Relaxed surfaces of ZnAs (Pbca)

Miller indices refer to the conventional cell with roughly a = 5.7 Å, b = 7.3 Å, c = 7.6 Å. A slab's termination, or an adsorbate's site, needn't be the most stable one. Unless it was free, the lattice is the bulk crystal's, which may come from another functional.

A (001) slab (16 As and 16 Zn atoms), relaxed in r2SCAN:
32
Lattice="5.6757 0 0 0 7.2402 0 0 0 27.3001" pbc="T T F"
As 3.592 3.198 7.086
As 4.922 6.818 7.086
Zn 2.935 0.995 7.645
Zn 5.579 4.615 7.645
As 0.764 0.542 8.744
As 2.074 4.162 8.744
Zn 5.154 2.574 9.06
Zn 3.359 6.194 9.06
Zn 2.537 2.751 10.715
Zn 0.301 6.371 10.715
As 3.637 0.533 11.006
As 4.876 4.153 11.006
As 0.768 3.079 12.524
As 2.069 6.699 12.524
Zn 5.473 0.818 12.748
Zn 3.04 4.438 12.748
Zn 2.635 0.818 14.552
Zn 0.203 4.438 14.552
As 3.606 3.079 14.776
As 4.907 6.699 14.776
As 0.799 0.533 16.294
As 2.038 4.153 16.294
Zn 5.374 2.751 16.585
Zn 3.139 6.371 16.585
Zn 2.317 2.574 18.24
Zn 0.521 6.194 18.24
As 3.602 0.542 18.556
As 4.912 4.162 18.556
Zn 0.097 0.995 19.655
Zn 2.741 4.615 19.655
As 0.754 3.198 20.214
As 2.084 6.818 20.214

A (111) slab (24 As and 24 Zn atoms), relaxed in r2SCAN:
48
Lattice="9.1997 0 0 3.5015 8.783 0 0 0 25.3432" pbc="T T F"
As 5.698 4.15 7.427
Zn 3.749 5.588 7.733
As 3.829 8.112 8.001
Zn 6.169 1.823 8.144
Zn 7.638 5.35 8.103
As 3.938 0.937 8.251
Zn 1.558 1.42 8.251
As 9.387 3.526 8.599
As 11.104 5.115 9.158
As 7.46 7.534 9.303
As 7.72 0.326 9.352
Zn 9.816 7.083 9.721
Zn 4.964 6.946 9.896
As 5.581 4.417 9.952
Zn 4.597 2.008 10.47
Zn 9.09 1.951 10.703
Zn 7.962 4.282 10.75
Zn 3.1 4.16 11.036
As 2.254 1.759 11.469
Zn 6.534 8.169 11.639
Zn 10.837 8.077 11.88
As 9.42 5.868 12.001
As 4.001 7.486 12.224
As 5.868 1.199 12.515
As 7.724 2.737 12.828
As 3.893 5.233 13.12
As 7.674 6.851 13.342
Zn 6.257 4.642 13.463
Zn 10.56 4.55 13.704
As 2.139 2.177 13.874
Zn 4.794 8.559 14.307
Zn 4.503 1.985 14.64
Zn 9.133 8.437 14.593
Zn 8.996 1.928 14.873
Zn 2.93 5.773 15.447
As 11.514 8.302 15.391
Zn 7.279 5.636 15.622
As 5.872 3.61 15.991
As 9.634 5.185 16.04
As 5.99 7.604 16.185
As 4.206 0.41 16.744
Zn 2.835 2.516 17.092
As 9.655 2.999 17.092
Zn 7.424 2.113 17.199
Zn 9.456 7.369 17.24
As 4.066 4.607 17.343
Zn 4.146 7.131 17.61
As 11.396 8.569 17.917

A (101) slab (24 As and 24 Zn atoms), relaxed in r2SCAN:
48
Lattice="7.2402 0 0 0 9.4553 0 0 0 27.2337" pbc="T T F"
As 3.295 9.19 7.363
Zn 1.089 0.524 7.73
As 6.767 2.41 7.849
Zn 6.239 4.759 8.049
As 3.775 4.851 8.136
Zn 2.605 6.981 8.134
Zn 4.695 1.355 8.569
As 6.688 8.569 8.87
As 0.469 6.4 9.165
Zn 2.746 3.191 9.548
Zn 4.342 8.318 9.679
As 0.438 2.735 10.121
As 4.44 5.886 10.316
Zn 0.797 0.158 10.632
Zn 6.539 4.775 10.974
As 4.168 2.03 11.219
As 3.057 9.358 11.56
Zn 0.866 6.692 11.7
Zn 6.421 1.585 12.123
As 3.062 5.787 12.324
As 6.68 8.543 12.555
Zn 2.775 3.289 12.851
Zn 4.414 7.749 13.132
As 6.716 5.047 13.466
As 0.524 2.878 13.767
Zn 2.826 0.175 14.101
Zn 4.465 4.636 14.383
As 0.56 8.837 14.679
As 4.179 2.138 14.909
Zn 0.82 6.34 15.111
Zn 6.375 1.232 15.533
As 4.183 8.022 15.674
As 3.072 5.894 16.015
Zn 0.702 3.149 16.259
Zn 6.444 7.767 16.602
As 2.8 2.039 16.918
As 6.802 5.189 17.113
Zn 2.898 9.062 17.555
Zn 4.495 4.734 17.685
As 6.771 1.524 18.069
As 0.552 8.811 18.364
Zn 2.546 6.57 18.665
Zn 4.636 0.943 19.1
As 3.465 3.074 19.098
Zn 1.001 3.165 19.185
As 0.473 5.515 19.384
Zn 6.151 7.401 19.503
As 3.945 8.19 19.87

A (100) slab (16 As and 16 Zn atoms), relaxed in r2SCAN:
32
Lattice="7.2402 0 0 0 7.5624 0 0 0 24.0055" pbc="T T F"
As 4.168 2.95 6.706
As 6.692 6.731 6.706
Zn 2.724 1.39 7.811
Zn 0.896 5.171 7.811
Zn 6.1 2.618 8.132
Zn 4.76 6.399 8.132
As 0.461 0.683 8.378
As 3.159 4.464 8.378
As 4.157 0.692 9.808
As 6.703 4.473 9.808
Zn 2.802 2.8 10.369
Zn 0.818 6.581 10.369
Zn 6.418 1.009 10.762
Zn 4.443 4.79 10.762
As 0.548 2.986 11.393
As 3.072 6.767 11.393
As 4.168 2.986 12.613
As 6.692 6.767 12.613
Zn 2.798 1.009 13.243
Zn 0.822 4.79 13.243
Zn 6.422 2.8 13.637
Zn 4.438 6.581 13.637
As 0.537 0.692 14.197
As 3.083 4.473 14.197
As 4.081 0.683 15.628
As 6.78 4.464 15.628
Zn 2.48 2.618 15.873
Zn 1.14 6.399 15.873
Zn 6.344 1.39 16.195
Zn 4.516 5.171 16.195
As 0.548 2.95 17.299
As 3.072 6.731 17.299
